Relaxed crystal structures

Bi2O(SO2)S (Cmme), relaxed in r2SCAN+rVV10:
{"group": "Cmme", "cell": {"a": 6.317, "b": 12.703, "c": 6.005}, "sites": [["Bi", "8m", 0, 0.1031, 0.2094], ["O", "4a", 0.25, 0, 0], ["O", "8n", 0.197, 0.25, 0.7633], ["S", "4b", 0.25, 0, 0.5], ["S", "4g", 0, 0.25, 0.6044]]}

Bi2O(SO2)S (P1), relaxed in r2SCAN+rVV10:
{"group": "P1", "cell": {"a": 4.005, "b": 3.951, "c": 15.643, "alpha": 96.13, "beta": 87.95, "gamma": 89.84}, "sites": [["O", "1a", 0.5, 0, 0], ["O", "1a", -0.0075, 0.509, -0.0007], ["Bi", "1a", -0.0362, 0.0195, 0.0846], ["S", "1a", 0.4812, 0.5836, 0.1644], ["Bi", "1a", 0.47, 0.6664, 0.3307], ["S", "1a", -0.0021, 0.1892, 0.3529], ["S", "1a", 0.4869, 0.7763, 0.5229], ["Bi", "1a", 0.0713, 0.3675, 0.5843], ["S", "1a", 0.1902, 0.0452, 0.7534], ["O", "1a", 0.3939, 0.2529, 0.6946], ["O", "1a", 0.9782, 0.8207, 0.6951], ["O", "1a", 0.4142, 0.8641, 0.8042], ["O", "1a", 0.98, 0.278, 0.812], ["Bi", "1a", 0.5002, 0.4651, 0.9259]]}

Bi2O(SO2)S (P-1), relaxed in r2SCAN+rVV10:
{"group": "P-1", "cell": {"a": 7.037, "b": 4.249, "c": 17.054, "alpha": 92.66, "beta": 87.99, "gamma": 86.65}, "sites": [["Bi", "2i", 0.2873, 0.2855, 0.016], ["Bi", "2i", 0.4056, 0.8115, 0.173], ["O", "2i", 0.4207, 0.7689, 0.0396], ["O", "2i", 0.3814, 0.2941, 0.1331], ["S", "2i", 0.9114, 0.0251, 0.1469], ["O", "2i", 0.8944, 0.2182, 0.0775], ["O", "2i", 0.9231, 0.216, 0.2203], ["O", "2i", 0.0876, 0.8093, 0.1328], ["O", "2i", 0.7459, 0.8211, 0.1504], ["S", "2i", 0.5521, 0.1633, 0.3271], ["Bi", "2i", 0.4063, 0.7369, 0.4158], ["S", "2i", 0.1333, 0.6865, 0.3169], ["S", "2i", 0.207, 0.2144, 0.5064], ["Bi", "2i", 0.9211, 0.1792, 0.3729]]}

Bi2O(SO2)S (P-1), relaxed in r2SCAN+rVV10:
{"group": "P-1", "cell": {"a": 7.562, "b": 4.199, "c": 17.25, "alpha": 94.15, "beta": 74.53, "gamma": 73.85}, "sites": [["Bi", "2i", 0.2823, 0.3724, 0.0406], ["Bi", "2i", 0.4051, 0.8965, 0.1945], ["O", "2i", 0.4129, 0.806, 0.0539], ["O", "2i", 0.2537, 0.3946, 0.176], ["S", "2i", 0.8395, 0.174, 0.1217], ["O", "2i", 0.9413, 0.2943, 0.0505], ["O", "2i", 0.7431, 0.4564, 0.1903], ["O", "2i", -0.0191, 0.91, 0.1468], ["O", "2i", 0.689, 1.0495, 0.1013], ["Bi", "2i", -0.0707, 0.6388, 0.2805], ["S", "2i", 0.0967, 1.0357, 0.3332], ["S", "2i", 0.5451, 0.1452, 0.3183], ["Bi", "2i", 0.385, 0.8157, 0.428], ["S", "2i", 0.2734, 0.3559, 0.5472]]}

Bi2O(SO2)S (P-1), relaxed in r2SCAN+rVV10:
{"group": "P-1", "cell": {"a": 7.485, "b": 4.166, "c": 33.313, "alpha": 90.49, "beta": 85.32, "gamma": 74.18}, "sites": [["Bi", "2i", 0.298, 0.3471, 0.0194], ["Bi", "2i", 0.4899, 0.7621, 0.0969], ["O", "2i", 0.4425, 0.8016, 0.029], ["O", "2i", 0.349, 0.351, 0.0879], ["S", "2i", 0.8966, 0.006, 0.0585], ["O", "2i", 0.95, 0.7692, 0.0234], ["O", "2i", 0.8462, 0.8291, 0.0941], ["O", "2i", 0.0589, 0.1277, 0.0668], ["O", "2i", 0.7322, 0.2783, 0.0496], ["Bi", "2i", 0.0923, 0.4665, 0.1367], ["Bi", "2i", 0.2919, 0.9086, 0.2148], ["O", "2i", 0.2356, 0.881, 0.1436], ["O", "2i", 0.1262, 0.4168, 0.206], ["S", "2i", 0.688, 0.2282, 0.1768], ["O", "2i", 0.7493, 0.3901, 0.1411], ["O", "2i", 0.6287, 0.4755, 0.2107], ["O", "2i", 0.8449, 0.9516, 0.1884], ["O", "2i", 0.5244, 0.1133, 0.1672], ["Bi", "2i", 0.8632, 0.5929, 0.2564], ["S", "2i", 0.0541, 0.9712, 0.2836], ["S", "2i", 0.4966, 0.0962, 0.2752], ["Bi", "2i", 0.391, 0.7028, 0.3302], ["S", "2i", 0.3351, 0.1934, 0.3888], ["S", "2i", 0.7464, 0.5181, 0.3434], ["Bi", "2i", 0.6908, -0.0045, 0.4026], ["S", "2i", 0.5826, 0.6086, 0.4577], ["S", "2i", 0.0181, 0.7663, 0.4551], ["Bi", "2i", 0.2326, 0.1605, 0.4765]]}

Bi2O(SO2)S (P-1), relaxed in r2SCAN+rVV10:
{"group": "P-1", "cell": {"a": 12.545, "b": 3.93, "c": 12.139, "alpha": 91.03, "beta": 79.65, "gamma": 75.2}, "sites": [["Bi", "2i", 0.1184, 0.1651, 0.0385], ["Bi", "2i", 0.1755, 0.5936, 0.7773], ["Bi", "2i", 0.4265, -0.101, 0.8519], ["O", "2i", 0.0748, 0.6896, 0.9539], ["O", "2i", 0.2259, 0.0666, 0.8594], ["S", "2i", 0.3382, 0.6548, 0.1325], ["O", "2i", 0.2461, 0.9456, 0.1929], ["O", "2i", 0.4367, 0.7782, 0.0786], ["O", "2i", 0.2953, 0.5093, 0.0389], ["O", "2i", 0.376, 0.3939, 0.2128], ["S", "2i", 0.4123, 0.3929, 0.7097], ["S", "2i", 1.0118, 0.7265, 0.233], ["Bi", "2i", 0.0869, 0.1699, 0.3738], ["S", "2i", 0.1255, 0.6499, 0.5242]]}

Bi2O(SO2)S (Cm), relaxed in r2SCAN+rVV10:
{"group": "Cm", "cell": {"a": 5.73, "b": 12.594, "c": 7.315, "beta": 95}, "sites": [["Bi", "4b", 0, 0.1523, 0], ["Bi", "4b", 0.0019, 0.3429, 0.6057], ["O", "2a", 0.0697, 0, 0.2609], ["O", "2a", 0.733, 0, 0.4453], ["O", "4b", 0.0809, 0.0971, 0.547], ["O", "4b", 0.2887, 0.2574, 0.7753], ["S", "2a", -0.0092, 0, 0.4489], ["S", "2a", 0.5262, 0, 0.8344], ["S", "4b", 0.1233, 0.3211, 0.1677]]}

Bi2O(SO2)S (P-1), relaxed in r2SCAN+rVV10:
{"group": "P-1", "cell": {"a": 5.557, "b": 5.522, "c": 16.19, "alpha": 93.2, "beta": 95.98, "gamma": 88.35}, "sites": [["Bi", "2i", 0.2784, 0.0068, 0.0778], ["Bi", "2i", 0.7777, 0.5176, 0.0774], ["O", "2i", -0.0017, 0.2478, -0.0019], ["O", "2i", 0.5026, 0.2521, 1.0009], ["S", "2i", 0.3308, 0.5486, 0.167], ["Bi", "2i", 0.2445, 0.5247, 0.3191], ["S", "2i", 0.8048, 0.0044, 0.2242], ["O", "2i", 0.9955, 0.1847, 0.2395], ["O", "2i", 0.736, 0.9874, 0.132], ["O", "2i", 0.5874, 0.0772, 0.2664], ["O", "2i", 0.8896, 0.7629, 0.2507], ["S", "2i", 0.2391, 0.9797, 0.4101], ["S", "2i", 0.6977, 0.5162, 0.4069], ["Bi", "2i", 0.7175, 0.0594, 0.4199]]}

Bi2O(SO2)S (C2), relaxed in r2SCAN+rVV10:
{"group": "C2", "cell": {"a": 15.542, "b": 4.136, "c": 8.034, "beta": 110.87}, "sites": [["Bi", "4c", 0.1216, 0, 0.229], ["Bi", "4c", 0.1617, 0.5598, 0.8318], ["O", "4c", 0.0353, 0.9331, 0.6639], ["O", "4c", 0.0747, 0.3352, 0.4808], ["O", "4c", 0.1847, 0.9616, 0.0177], ["S", "2a", 0, 0.4187, 0], ["S", "2b", 0, 0.134, 0.5], ["S", "4c", 0.2459, 0.917, 0.6646]]}
